Relaxed structures: MoPtNi2

In MoPtNi2, one Pt atom in 8 was replaced by Al or Au. All runs used one cell of 32 atoms, in which the atoms and the lattice relaxed.

Al substituting for Pt in MoPtNi2 (Pnma), 1 in 8, relaxed in r2SCAN:
32
Lattice="-0.0131 4.3061 5.1426 -0.0131 -4.3061 5.1426 9.2472 0 -0.0233" pbc="T T T"
Ni 8.525 -1.053 1.258
Mo 5.298 1.077 1.34
Pt 1.575 -1.081 2.565
Ni 6.156 -1.057 2.555
Ni 3.102 1.077 2.566
Pt 7.671 1.077 2.598
Mo 3.941 -1.124 3.732
Ni 0.696 -3.23 3.902
Mo 8.558 -1.075 3.927
Ni 0.758 1.077 3.916
Ni 5.243 1.077 3.861
Mo 8.558 3.228 3.927
Pt 3.028 -3.23 5.112
Pt 6.192 -1.08 5.14
Ni 1.558 -1.026 5.141
Al 2.989 1.077 5.068
Ni 7.698 1.077 5.144
Ni 1.558 3.179 5.141
Pt 6.192 3.233 5.14
Ni 7.703 -3.23 5.151
Mo 0.683 -3.23 6.371
Ni 8.512 -1.101 6.4
Ni 3.866 -0.991 6.362
Mo 0.632 1.077 6.415
Ni 3.866 3.144 6.362
Mo 5.322 1.077 6.497
Ni 3.054 1.077 7.634
Pt 1.562 -1.072 7.708
Ni 6.143 -1.096 7.697
Pt 7.645 1.077 7.717
Mo 3.928 -1.029 8.874
Ni 5.329 1.077 8.967

Al substituting for Pt in MoPtNi2 (Pnma), 1 in 8, relaxed in PBEsol:
32
Lattice="-0.0127 4.2824 5.1317 -0.0127 -4.2824 5.1317 9.2035 0 -0.0226" pbc="T T T"
Ni 8.482 -1.048 1.255
Mo 5.279 1.071 1.329
Pt 1.568 -1.075 2.561
Ni 6.129 -1.054 2.551
Ni 3.088 1.071 2.559
Pt 7.635 1.071 2.591
Mo 3.919 -1.117 3.732
Ni 5.228 1.071 3.846
Ni 0.693 -3.212 3.892
Mo 8.51 -1.069 3.91
Ni 0.751 1.071 3.906
Mo 8.51 3.21 3.91
Pt 3.014 -3.212 5.101
Ni 7.667 -3.212 5.14
Pt 6.161 -1.072 5.131
Ni 1.545 -1.027 5.131
Al 2.975 1.071 5.06
Ni 7.662 1.071 5.133
Ni 1.545 3.168 5.131
Pt 6.161 3.213 5.131
Mo 0.686 -3.212 6.364
Ni 8.469 -1.093 6.387
Ni 3.847 -0.998 6.355
Mo 0.634 1.071 6.407
Ni 3.847 3.14 6.355
Mo 5.302 1.071 6.475
Ni 3.045 1.071 7.623
Pt 1.555 -1.066 7.693
Ni 6.116 -1.088 7.683
Pt 7.61 1.071 7.7
Mo 3.907 -1.025 8.864
Ni 5.308 1.071 8.948

Au substituting for Pt in MoPtNi2 (Pnma), 1 in 8, relaxed in r2SCAN:
32
Lattice="-0.0043 4.3127 5.1529 -0.0043 -4.3127 5.1529 9.2776 0 -0.0077" pbc="T T T"
Ni 3.92 -1.076 1.285
Ni 8.546 -1.067 1.27
Mo 5.329 1.078 1.364
Ni 3.106 1.078 2.535
Pt 1.58 -1.078 2.568
Ni 6.186 -1.074 2.579
Pt 7.697 1.078 2.597
Mo 3.967 -1.116 3.74
Ni 5.351 1.078 3.84
Ni 0.714 -3.234 3.893
Mo 8.588 -1.077 3.946
Ni 0.701 1.078 3.896
Mo 8.588 3.233 3.946
Pt 3.059 -3.234 5.12
Au 3.038 1.078 5.102
Ni 7.735 -3.234 5.166
Ni 1.518 -1.089 5.157
Pt 6.212 -1.076 5.165
Ni 7.726 1.078 5.165
Ni 1.518 3.245 5.157
Pt 6.212 3.233 5.165
Mo 0.687 -3.234 6.375
Ni 3.916 -1.08 6.438
Ni 8.542 -1.09 6.423
Mo 0.647 1.078 6.388
Mo 5.352 1.078 6.538
Pt 1.575 -1.078 7.72
Ni 6.182 -1.083 7.732
Ni 3.088 1.078 7.707
Pt 7.696 1.078 7.749
Mo 3.963 -1.04 8.893
Ni 5.369 1.078 8.997

Au substituting for Pt in MoPtNi2 (Pnma), 1 in 8, relaxed in PBEsol:
32
Lattice="-0.0034 4.2907 5.1383 -0.0034 -4.2907 5.1383 9.2303 0 -0.0061" pbc="T T T"
Ni 3.898 -1.068 1.283
Ni 8.502 -1.062 1.267
Mo 5.308 1.073 1.351
Ni 3.09 1.073 2.53
Pt 1.572 -1.073 2.56
Ni 6.154 -1.069 2.574
Pt 7.659 1.073 2.591
Mo 3.94 -1.108 3.743
Ni 5.327 1.073 3.83
Ni 0.712 -3.218 3.881
Mo 8.538 -1.072 3.926
Ni 0.701 1.073 3.884
Mo 8.538 3.217 3.926
Pt 3.043 -3.218 5.107
Ni 1.511 -1.083 5.141
Au 3.025 1.073 5.09
Ni 1.511 3.229 5.141
Ni 7.697 -3.218 5.153
Pt 6.181 -1.071 5.152
Ni 7.689 1.073 5.152
Pt 6.181 3.216 5.152
Mo 0.691 -3.218 6.366
Ni 3.894 -1.077 6.421
Ni 8.498 -1.084 6.406
Mo 0.655 1.073 6.378
Mo 5.329 1.073 6.508
Pt 1.568 -1.072 7.698
Ni 6.15 -1.077 7.712
Ni 3.075 1.073 7.686
Pt 7.658 1.073 7.728
Mo 3.937 -1.037 8.881
Ni 5.344 1.073 8.972
